Relaxed surfaces of CaBe2N2 (P-3m1)

Miller indices refer to the conventional cell with roughly a = 3.1 Å, c = 5.5 Å. A slab's termination, or an adsorbate's site, needn't be the most stable one. Unless it was free, the lattice is the bulk crystal's, which may come from another functional.

A (10-11) slab (12 Be, 6 Ca and 12 N atoms), relaxed in r2SCAN:
30
Lattice="3.085 0 0 1.5425 6.1354 0 0 0 28.3866" pbc="T T F"
Be 1.542 1.5 7.87
Ca 3.085 4.942 7.962
N 3.085 0.733 8.102
N 1.542 3.076 8.368
Be 3.085 2.332 8.946
Be 3.085 0.349 9.919
N 3.085 5.682 10.461
Ca 1.542 3.85 10.588
N 3.085 1.924 10.692
Be 1.542 1.109 11.249
Be 3.085 5.346 12.334
N 1.542 4.521 12.909
Ca 3.085 2.639 12.984
N 1.542 0.765 13.074
Be 1.542 6.078 13.664
Be 1.542 4.184 14.722
N 3.085 3.362 15.312
Ca 1.542 1.488 15.402
N 1.542 5.742 15.478
Be 3.085 4.916 16.052
Be 3.085 3.018 17.137
N 1.542 2.203 17.694
Ca 3.085 0.277 17.799
N 3.085 4.581 17.926
Be 1.542 3.778 18.468
Be 1.542 1.795 19.441
N 3.085 1.051 20.018
N 1.542 3.394 20.285
Ca 3.085 5.32 20.425
Be 3.085 2.627 20.516

A (20-21) slab (32 Be, 16 Ca and 32 N atoms), relaxed in r2SCAN:
80
Lattice="6.17 0 0 1.5425 11.3649 0 0 0 25.4073" pbc="T T F"
Ca 1.542 10.785 7.168
Be 3.068 7.785 7.967
Be 6.187 7.785 7.968
N 3.028 9.393 8.097
N 6.227 9.393 8.097
N 4.627 7.116 8.329
N 1.542 7.067 8.371
Ca 3.088 5.237 8.601
Ca 6.167 5.233 8.587
Be 4.627 8.94 8.663
Be 1.542 8.821 8.865
Be 1.561 1.935 9.118
Be 4.609 1.935 9.119
N 6.169 1.195 9.223
N 1.542 3.55 9.388
N 4.629 3.553 9.399
N 3.086 1.271 9.644
Ca 3.107 10.777 9.959
Ca 6.148 10.776 9.96
Be 3.089 2.933 10.121
Be 6.167 2.893 10.069
Be 1.541 7.153 10.219
Be 4.629 7.212 10.157
N 1.543 8.893 10.618
N 4.627 8.923 10.583
N 3.082 6.535 10.905
N 6.172 6.538 10.906
Be 3.093 8.256 11.283
Be 6.162 8.256 11.285
Ca 1.536 4.744 11.387
Ca 4.632 4.782 11.399
Be 3.085 1.256 11.49
Be 6.17 1.227 11.769
N 3.086 2.927 11.931
N 6.169 2.887 11.893
N 1.529 0.569 12.22
N 4.642 0.567 12.219
Be 1.588 2.257 12.669
Be 4.584 2.258 12.663
Be 3.04 6.596 12.738
Be 6.214 6.595 12.745
Ca 1.543 10.076 12.701
Ca 4.627 10.141 12.706
N 3.099 8.284 13.187
N 6.156 8.285 13.188
N 1.541 5.926 13.476
N 4.629 5.966 13.514
Be 4.627 7.626 13.638
Be 1.542 7.597 13.918
Ca 3.091 4.108 14.02
Ca 6.165 4.071 14.008
Be 1.535 0.597 14.124
Be 4.635 0.597 14.122
N 1.545 2.318 14.502
N 4.625 2.315 14.501
N 1.543 11.294 14.824
N 4.627 11.324 14.789
Be 6.169 1.64 15.25
Be 3.086 1.7 15.188
Be 1.538 5.919 15.287
Be 4.631 5.96 15.339
Ca 3.063 9.441 15.448
Ca 6.192 9.441 15.447
N 1.542 7.582 15.763
N 3.086 5.303 16.019
N 6.168 5.3 16.008
N 4.628 7.658 16.184
Be 3.066 6.917 16.289
Be 6.188 6.917 16.289
Be 3.085 0.031 16.543
Be 1.543 11.277 16.744
Ca 1.54 3.615 16.806
Ca 4.63 3.62 16.821
N 3.085 1.785 17.037
N 6.17 1.737 17.078
N 3.142 10.825 17.31
N 6.113 10.825 17.31
Be 1.56 1.068 17.44
Be 4.611 1.067 17.439
Ca 4.628 9.433 18.239
